Relaxed structures: P2/c MgWO4(010) on I-42d CuGaSe2(101)

3 cells of MgWO4(010) on 2 of CuGaSe2(101), with [101] along [11-1]; the film is strained by +3.9% and −2.8% in the plane and +0.0% along its normal. The learned potential PET-MAD placed the film on the substrate, for up to three pairs of terminations. DFT then relaxed up to 6 Å on each side of the interface, with the rest of the substrate held and the rest of the film rigid, and the same atoms of each slab alone.

The interface (20 Cu, 20 Ga, 24 Mg, 96 O, 40 Se and 24 W atoms), relaxed in r2SCAN+rVV10:
224
Lattice="-2.7971 6.1885 0 -8.3915 -6.1885 0 0 0 60.48" pbc="T T F"
Se -9.774 -0.883 6.695
Se -4.179 -0.883 6.695
Se -7.077 -3.274 7.706
Se -4.28 2.914 7.706
Ga -8.784 0.838 7.883
Ga -3.19 0.838 7.883
Ga -5.606 -1.532 8.48
Ga -2.809 4.657 8.48
Se -6.907 0.423 9.259
Se -1.313 0.423 9.259
Cu -8.279 -3.852 9.7
Cu -5.482 2.336 9.7
Se -9.787 -2.083 10.397
Se -4.193 -2.083 10.397
Cu -8.424 -0.21 11.012
Cu -2.83 -0.21 11.012
Se -6.998 -4.522 11.631
Se -4.201 1.666 11.631
Ga -5.594 -2.662 12.272
Ga -2.797 3.527 12.272
Se -7.014 -0.798 12.895
Se -1.42 -0.798 12.895
Ga -8.392 -5.124 13.519
Ga -5.594 1.065 13.519
Se -6.993 2.938 14.162
Se -1.399 2.938 14.162
Cu -8.392 -1.397 14.767
Cu -2.797 -1.397 14.767
Se -9.768 0.466 15.391
Se -4.174 0.466 15.391
Cu -5.594 -3.859 16.014
Cu -2.797 2.329 16.014
Se -6.993 -2.006 16.619
Se -4.196 4.183 16.619
Ga -5.594 -0.133 17.262
Ga -2.797 6.055 17.262
Se -7.014 1.73 17.886
Se -1.42 1.73 17.886
Ga -8.392 -2.595 18.509
Ga -5.594 3.593 18.509
Se -9.79 -0.722 19.152
Se -4.196 -0.722 19.152
Cu -8.392 1.131 19.757
Cu -2.797 1.131 19.757
Se -6.971 -3.194 20.381
Se -4.174 2.994 20.381
Cu -5.594 -1.331 21.005
Cu -2.797 4.858 21.005
Se -6.993 0.523 21.609
Se -1.399 0.523 21.609
Ga -8.392 -3.793 22.252
Ga -5.594 2.396 22.252
Se -9.812 -1.93 22.876
Se -4.217 -1.93 22.876
Ga -8.392 -0.066 23.5
Ga -2.797 -0.066 23.5
Se -6.993 -4.382 24.143
Se -4.196 1.806 24.143
Cu -5.594 -2.529 24.747
Cu -2.797 3.66 24.747
Se -6.971 -0.665 25.371
Se -1.377 -0.665 25.371
Cu -8.406 -4.987 25.978
Cu -5.574 1.171 26.002
Se -9.774 -3.113 26.582
Se -6.96 3.053 26.553
Ga -8.409 -1.23 27.233
Ga -2.756 -1.312 27.275
Se -4.155 0.596 27.842
Se -9.776 0.671 27.819
Ga -5.562 -3.612 28.449
Ga -2.724 2.465 28.492
Se -6.957 -1.722 29.116
Se -4.177 4.269 29.2
Cu -0.25 0.154 29.335
Cu -5.827 0.414 29.437
Se -1.579 1.719 30.42
Se -7.321 1.892 30.439
Cu -8.249 -2.949 30.552
Cu -5.099 2.651 30.748
O -3.857 2.704 32.411
O -7.995 -2.865 32.543
O -5.487 -1.46 32.516
O -10.153 0.561 32.539
O -1.582 -0.766 32.572
O -6.053 1.284 32.751
Mg -4.465 -3.206 32.925
Mg -2.629 1.003 32.871
Mg -9.086 -1.142 33.026
W -7.703 -4.288 33.647
W -4.042 4.048 33.613
W -5.805 -0.178 33.695
O -1.169 1.66 34.034
O -2.175 4.262 33.993
O -5.859 -3.949 34.086
O -7.669 -0.399 34.099
O -3.945 0.16 34.096
O -5.86 3.736 34.096
O -8.224 -2.913 35.277
O -5.365 -1.4 35.333
O -1.653 -0.877 35.316
O -10.047 0.658 35.279
O -3.513 2.695 35.254
O -6.342 1.204 35.387
W -3.492 -1.115 35.715
W -8.16 0.955 35.713
W -1.673 2.983 35.673
Mg -6.812 -2.152 36.573
Mg -0.249 -0.09 36.575
Mg -4.91 1.983 36.583
O -5.633 -3.87 36.833
O -10.289 -1.827 36.788
O -8.006 -0.439 36.829
O -3.731 0.255 36.836
O -1.446 1.62 36.805
O -6.103 3.691 36.837
O -7.949 -2.839 38.222
O -5.636 -1.468 38.222
O -1.422 -0.776 38.222
O -10.298 0.595 38.222
O -6.084 1.287 38.222
O -3.771 2.658 38.222
Mg -4.463 -3.186 38.464
Mg -9.125 -1.123 38.464
Mg -2.598 0.939 38.464
W -7.727 -4.217 39.348
W -5.862 -0.091 39.348
W -3.997 4.035 39.348
O -5.873 -3.957 39.733
O -7.716 -0.352 39.732
O -4.008 0.169 39.733
O -1.189 1.711 39.732
O -5.851 3.774 39.732
O -2.143 4.294 39.733
O -8.204 -2.926 40.973
O -5.385 -1.386 40.972
O -1.677 -0.863 40.973
O -10.047 0.677 40.972
O -6.339 1.2 40.973
O -3.52 2.739 40.972
W -3.531 -1.122 41.357
W -8.193 0.94 41.357
W -1.666 3.003 41.357
Mg -6.793 -2.154 42.24
Mg -0.266 -0.091 42.24
Mg -4.928 1.972 42.24
O -5.619 -3.871 42.482
O -10.281 -1.808 42.482
O -7.968 -0.437 42.482
O -3.755 0.255 42.482
O -1.442 1.626 42.482
O -6.103 3.689 42.482
O -7.949 -2.839 43.871
O -5.636 -1.468 43.871
O -1.422 -0.776 43.871
O -10.298 0.595 43.871
O -6.084 1.287 43.871
O -3.771 2.658 43.871
Mg -4.463 -3.186 44.113
Mg -9.125 -1.123 44.113
Mg -2.598 0.939 44.113
W -7.727 -4.217 44.996
W -5.862 -0.091 44.996
W -3.997 4.035 44.996
O -5.873 -3.957 45.382
O -7.716 -0.352 45.381
O -4.008 0.169 45.382
O -1.189 1.711 45.381
O -5.851 3.774 45.381
O -2.143 4.294 45.382
O -8.204 -2.926 46.622
O -5.385 -1.386 46.62
O -1.677 -0.863 46.622
O -10.047 0.677 46.62
O -6.339 1.2 46.622
O -3.52 2.739 46.62
W -3.531 -1.122 47.006
W -8.193 0.94 47.006
W -1.666 3.003 47.006
Mg -6.793 -2.154 47.889
Mg -0.266 -0.091 47.889
Mg -4.928 1.972 47.889
O -5.619 -3.871 48.131
O -10.281 -1.808 48.131
O -7.968 -0.437 48.131
O -3.755 0.255 48.131
O -1.442 1.626 48.131
O -6.103 3.689 48.131
O -7.948 -2.841 49.51
O -5.64 -1.466 49.511
O -1.421 -0.778 49.51
O -10.302 0.597 49.511
O -6.083 1.285 49.51
O -3.775 2.66 49.511
Mg -4.464 -3.186 49.781
Mg -9.126 -1.123 49.781
Mg -2.599 0.939 49.781
W -7.727 -4.216 50.627
W -5.862 -0.091 50.627
W -3.997 4.035 50.627
O -5.897 -3.927 51.053
O -7.697 -0.378 51.052
O -4.032 0.198 51.053
O -1.17 1.685 51.052
O -5.832 3.748 51.052
O -2.168 4.324 51.053
O -8.236 -2.888 52.259
O -5.356 -1.423 52.258
O -1.709 -0.826 52.259
O -10.018 0.639 52.258
O -6.371 1.237 52.259
O -3.491 2.702 52.258
W -3.532 -1.129 52.738
W -8.194 0.934 52.738
W -1.667 2.997 52.738
Mg -6.794 -2.159 53.298
Mg -0.267 -0.096 53.298
Mg -4.929 1.967 53.298
O -5.767 -3.88 53.805
O -7.82 -0.439 53.805
O -3.902 0.246 53.805
O -1.293 1.623 53.805
O -5.955 3.686 53.805
O -2.037 4.371 53.805

The strained slab of P2/c MgWO4(010) alone (24 Mg, 96 O and 24 W atoms), relaxed in r2SCAN+rVV10:
144
Lattice="-2.7971 6.1885 0 -8.3915 -6.1885 0 0 0 34.56" pbc="T T F"
O -8.086 -2.825 6.647
O -5.489 -1.438 6.647
O -1.56 -0.763 6.646
O -10.15 0.625 6.647
O -6.222 1.301 6.647
O -3.623 2.687 6.648
Mg -4.455 -3.163 7.138
Mg -9.117 -1.1 7.138
Mg -2.59 0.962 7.138
W -7.721 -4.194 7.72
W -5.856 -0.069 7.72
W -3.991 4.057 7.72
O -5.892 -3.892 8.191
O -7.683 -0.368 8.192
O -4.027 0.234 8.191
O -1.156 1.695 8.192
O -5.818 3.758 8.192
O -2.162 4.359 8.19
O -8.214 -2.876 9.403
O -5.365 -1.378 9.403
O -1.687 -0.813 9.402
O -10.027 0.685 9.403
O -6.349 1.25 9.403
O -3.5 2.748 9.404
W -3.525 -1.093 9.818
W -8.187 0.97 9.818
W -1.66 3.033 9.818
Mg -6.79 -2.124 10.675
Mg -0.264 -0.061 10.675
Mg -4.926 2.002 10.675
O -5.611 -3.845 10.937
O -10.273 -1.782 10.937
O -7.969 -0.405 10.937
O -3.746 0.28 10.937
O -1.442 1.658 10.937
O -6.104 3.721 10.937
O -7.946 -2.807 12.327
O -5.633 -1.436 12.327
O -1.419 -0.745 12.327
O -10.295 0.627 12.327
O -6.081 1.318 12.327
O -3.768 2.689 12.327
Mg -4.46 -3.155 12.569
Mg -9.121 -1.092 12.569
Mg -2.595 0.971 12.569
W -7.723 -4.185 13.453
W -5.859 -0.06 13.453
W -3.994 4.066 13.453
O -5.869 -3.926 13.838
O -7.713 -0.32 13.837
O -4.005 0.2 13.838
O -1.186 1.742 13.837
O -5.848 3.805 13.837
O -2.14 4.326 13.838
O -8.2 -2.895 15.078
O -5.382 -1.355 15.077
O -1.674 -0.832 15.078
O -10.043 0.708 15.077
O -6.336 1.231 15.078
O -3.517 2.771 15.077
W -3.528 -1.091 15.462
W -8.19 0.972 15.462
W -1.663 3.035 15.462
Mg -6.79 -2.122 16.345
Mg -0.263 -0.059 16.345
Mg -4.925 2.004 16.345
O -5.616 -3.839 16.587
O -10.278 -1.777 16.587
O -7.965 -0.405 16.587
O -3.751 0.286 16.587
O -1.438 1.657 16.587
O -6.1 3.72 16.587
O -7.946 -2.807 17.976
O -5.633 -1.436 17.976
O -1.419 -0.745 17.976
O -10.295 0.627 17.976
O -6.081 1.318 17.976
O -3.768 2.689 17.976
Mg -4.46 -3.155 18.218
Mg -9.121 -1.092 18.218
Mg -2.595 0.971 18.218
W -7.723 -4.185 19.101
W -5.859 -0.06 19.101
W -3.994 4.066 19.101
O -5.869 -3.926 19.486
O -7.713 -0.32 19.486
O -4.005 0.2 19.486
O -1.186 1.742 19.486
O -5.848 3.805 19.486
O -2.14 4.326 19.486
O -8.2 -2.895 20.727
O -5.382 -1.355 20.725
O -1.674 -0.832 20.727
O -10.043 0.708 20.725
O -6.336 1.231 20.727
O -3.517 2.771 20.725
W -3.528 -1.091 21.11
W -8.19 0.972 21.11
W -1.663 3.035 21.11
Mg -6.79 -2.122 21.994
Mg -0.263 -0.059 21.994
Mg -4.925 2.004 21.994
O -5.616 -3.839 22.236
O -10.278 -1.777 22.236
O -7.965 -0.405 22.236
O -3.751 0.286 22.236
O -1.438 1.657 22.236
O -6.1 3.72 22.236
O -7.945 -2.809 23.615
O -5.637 -1.435 23.616
O -1.418 -0.746 23.615
O -10.299 0.628 23.616
O -6.08 1.317 23.615
O -3.772 2.691 23.616
Mg -4.461 -3.155 23.886
Mg -9.123 -1.092 23.886
Mg -2.596 0.971 23.886
W -7.723 -4.185 24.732
W -5.859 -0.059 24.732
W -3.994 4.067 24.732
O -5.894 -3.896 25.158
O -7.693 -0.346 25.157
O -4.029 0.23 25.158
O -1.167 1.717 25.157
O -5.829 3.779 25.157
O -2.164 4.355 25.158
O -8.232 -2.857 26.364
O -5.353 -1.392 26.363
O -1.706 -0.794 26.364
O -10.015 0.671 26.363
O -6.368 1.269 26.364
O -3.488 2.734 26.363
W -3.529 -1.097 26.843
W -8.191 0.965 26.843
W -1.664 3.028 26.843
Mg -6.79 -2.127 27.403
Mg -0.264 -0.065 27.403
Mg -4.926 1.998 27.403
O -5.764 -3.849 27.91
O -7.817 -0.408 27.91
O -3.899 0.277 27.91
O -1.29 1.655 27.91
O -5.952 3.718 27.91
O -2.034 4.403 27.91

The interface (20 Cu, 20 Ga, 24 Mg, 96 O, 40 Se and 24 W atoms), relaxed in r2SCAN+rVV10:
224
Lattice="-2.7971 6.1885 0 -8.3915 -6.1885 0 0 0 60.48" pbc="T T F"
Se -7.374 1.667 6.756
Se -1.78 1.667 6.756
Cu -8.472 -5.806 7.446
Cu -5.675 0.382 7.446
Cu -8.714 -3.24 8.041
Cu -5.917 2.949 8.041
Se -9.686 -0.962 8.339
Se -4.092 -0.962 8.339
Ga -8.307 1.01 8.847
Ga -2.712 1.01 8.847
Se -6.971 -3.348 9.592
Se -4.174 2.841 9.592
Ga -5.59 -1.436 10.189
Ga -2.793 4.752 10.189
Se -6.996 0.419 10.827
Se -1.402 0.419 10.827
Cu -8.397 -3.923 11.431
Cu -5.6 2.265 11.431
Se -9.768 -2.063 12.054
Se -4.174 -2.063 12.054
Cu -8.392 -0.199 12.678
Cu -2.797 -0.199 12.678
Se -6.993 -4.535 13.283
Se -4.196 1.654 13.283
Ga -5.594 -2.662 13.926
Ga -2.797 3.527 13.926
Se -7.014 -0.798 14.549
Se -1.42 -0.798 14.549
Ga -8.392 -5.124 15.173
Ga -5.594 1.065 15.173
Se -6.993 2.938 15.816
Se -1.399 2.938 15.816
Cu -8.392 -1.397 16.421
Cu -2.797 -1.397 16.421
Se -9.768 0.466 17.044
Se -4.174 0.466 17.044
Cu -5.594 -3.859 17.668
Cu -2.797 2.329 17.668
Se -6.993 -2.006 18.273
Se -4.196 4.183 18.273
Ga -5.594 -0.133 18.916
Ga -2.797 6.055 18.916
Se -7.014 1.73 19.54
Se -1.42 1.73 19.54
Ga -8.392 -2.595 20.163
Ga -5.594 3.593 20.163
Se -9.79 -0.722 20.806
Se -4.196 -0.722 20.806
Cu -8.392 1.131 21.411
Cu -2.797 1.131 21.411
Se -6.971 -3.194 22.035
Se -4.174 2.994 22.035
Cu -5.594 -1.331 22.659
Cu -2.797 4.858 22.659
Se -6.993 0.523 23.263
Se -1.399 0.523 23.263
Ga -8.392 -3.793 23.906
Ga -5.594 2.396 23.906
Se -9.812 -1.93 24.53
Se -4.217 -1.93 24.53
Ga -8.392 -0.066 25.154
Ga -2.797 -0.066 25.154
Se -6.967 -4.379 25.794
Se -4.196 1.804 25.801
Cu -2.795 3.654 26.4
Cu -5.549 -2.531 26.48
Se -1.369 -0.671 27.021
Se -7.001 -0.648 27.001
Cu -8.261 -5.086 27.687
Cu -5.526 1.134 27.683
Se -9.596 -3.098 28.102
Se -6.998 2.917 28.35
Ga -2.811 -1.357 28.865
Ga -8.517 -1.051 28.882
Ga -2.953 2.49 29.517
Se -4.169 0.504 29.556
Se -9.95 0.684 29.766
Ga -5.797 -3.564 30.233
Se -6.751 -1.437 30.377
Se -4.058 4.221 30.599
O -5.594 -3.462 32.215
O -1.308 2.275 32.423
O -3.42 -1.784 32.528
O -10.314 -1.173 32.533
O -7.888 0.101 32.633
O -3.907 0.988 32.564
Mg -8.626 -5.658 32.838
Mg -6.735 -1.59 32.93
Mg -4.974 2.754 32.854
W -3.552 -0.392 33.606
W -8.165 1.509 33.607
W -1.651 3.612 33.558
O -7.229 -4.869 33.97
O -8.19 -2.285 34.012
O -1.677 -0.19 33.952
O -6.343 1.899 34.004
O -3.496 3.368 34.002
O -5.413 -0.716 34.065
O -5.877 -3.248 35.165
O -3.029 -1.749 35.247
O -10.524 -1.226 35.239
O -1.174 2.345 35.238
O -7.718 0.32 35.276
O -4.005 0.849 35.292
W -7.721 -3.543 35.626
W -3.976 4.699 35.629
W -5.849 0.572 35.658
Mg -4.454 -2.515 36.494
Mg -9.13 -0.469 36.52
Mg -2.582 1.612 36.531
O -7.479 -4.925 36.735
O -1.391 -0.105 36.743
O -7.933 -2.182 36.76
O -5.645 -0.795 36.787
O -6.075 1.964 36.761
O -3.768 3.332 36.761
O -5.61 -3.202 38.159
O -3.297 -1.831 38.159
O -10.272 -1.139 38.159
O -7.958 0.232 38.159
O -3.745 0.923 38.159
O -1.432 2.294 38.159
Mg -8.65 -5.612 38.401
Mg -6.785 -1.487 38.401
Mg -4.921 2.639 38.401
W -10.049 -2.518 39.284
W -3.523 -0.455 39.284
W -8.185 1.608 39.284
O -7.242 -4.841 39.668
O -8.195 -2.258 39.669
O -5.377 -0.715 39.668
O -1.669 -0.195 39.669
O -6.331 1.868 39.669
O -3.512 3.41 39.668
O -5.864 -3.29 40.909
O -3.046 -1.75 40.908
O -10.526 -1.227 40.909
O -7.707 0.313 40.908
O -3.999 0.836 40.909
O -1.181 2.376 40.908
W -7.718 -3.549 41.293
W -5.853 0.577 41.293
W -3.989 4.702 41.293
Mg -4.454 -2.517 42.176
Mg -9.116 -0.454 42.176
Mg -2.589 1.609 42.176
O -7.494 -4.926 42.419
O -7.942 -2.172 42.419
O -5.629 -0.801 42.419
O -1.415 -0.109 42.419
O -6.077 1.954 42.419
O -3.764 3.325 42.419
O -5.61 -3.202 43.808
O -3.297 -1.831 43.808
O -10.272 -1.139 43.808
O -7.958 0.232 43.808
O -3.745 0.923 43.808
O -1.432 2.294 43.808
Mg -8.65 -5.612 44.049
Mg -6.785 -1.487 44.049
Mg -4.921 2.639 44.049
W -10.049 -2.518 44.933
W -3.523 -0.455 44.933
W -8.185 1.608 44.933
O -7.242 -4.841 45.317
O -8.195 -2.258 45.318
O -5.377 -0.715 45.317
O -1.669 -0.195 45.318
O -6.331 1.868 45.318
O -3.512 3.41 45.317
O -5.864 -3.29 46.558
O -3.046 -1.75 46.557
O -10.526 -1.227 46.558
O -7.707 0.313 46.557
O -3.999 0.836 46.558
O -1.181 2.376 46.557
W -7.718 -3.549 46.942
W -5.853 0.577 46.942
W -3.989 4.702 46.942
Mg -4.454 -2.517 47.825
Mg -9.116 -0.454 47.825
Mg -2.589 1.609 47.825
O -7.494 -4.926 48.068
O -7.942 -2.172 48.067
O -5.629 -0.801 48.068
O -1.415 -0.109 48.067
O -6.077 1.954 48.067
O -3.764 3.325 48.068
O -5.608 -3.204 49.447
O -3.301 -1.83 49.448
O -10.27 -1.141 49.447
O -7.963 0.233 49.448
O -3.744 0.922 49.447
O -1.436 2.296 49.448
Mg -6.787 -1.487 49.718
Mg -0.26 0.576 49.718
Mg -4.922 2.639 49.718
W -10.049 -2.517 50.563
W -3.523 -0.454 50.563
W -8.184 1.609 50.563
O -7.222 -4.867 50.988
O -8.22 -2.228 50.99
O -5.357 -0.741 50.988
O -1.693 -0.165 50.99
O -6.355 1.897 50.99
O -3.493 3.384 50.988
O -5.896 -3.252 52.196
O -3.017 -1.787 52.195
O -10.558 -1.189 52.196
O -7.679 0.276 52.195
O -4.032 0.874 52.196
O -1.152 2.339 52.195
W -7.719 -3.555 52.674
W -5.854 0.57 52.674
W -3.99 4.696 52.674
Mg -4.455 -2.522 53.235
Mg -9.116 -0.46 53.235
Mg -2.59 1.603 53.235
O -7.346 -4.929 53.741
O -8.09 -2.181 53.741
O -5.481 -0.803 53.741
O -1.563 -0.118 53.741
O -6.225 1.945 53.741
O -3.616 3.323 53.741
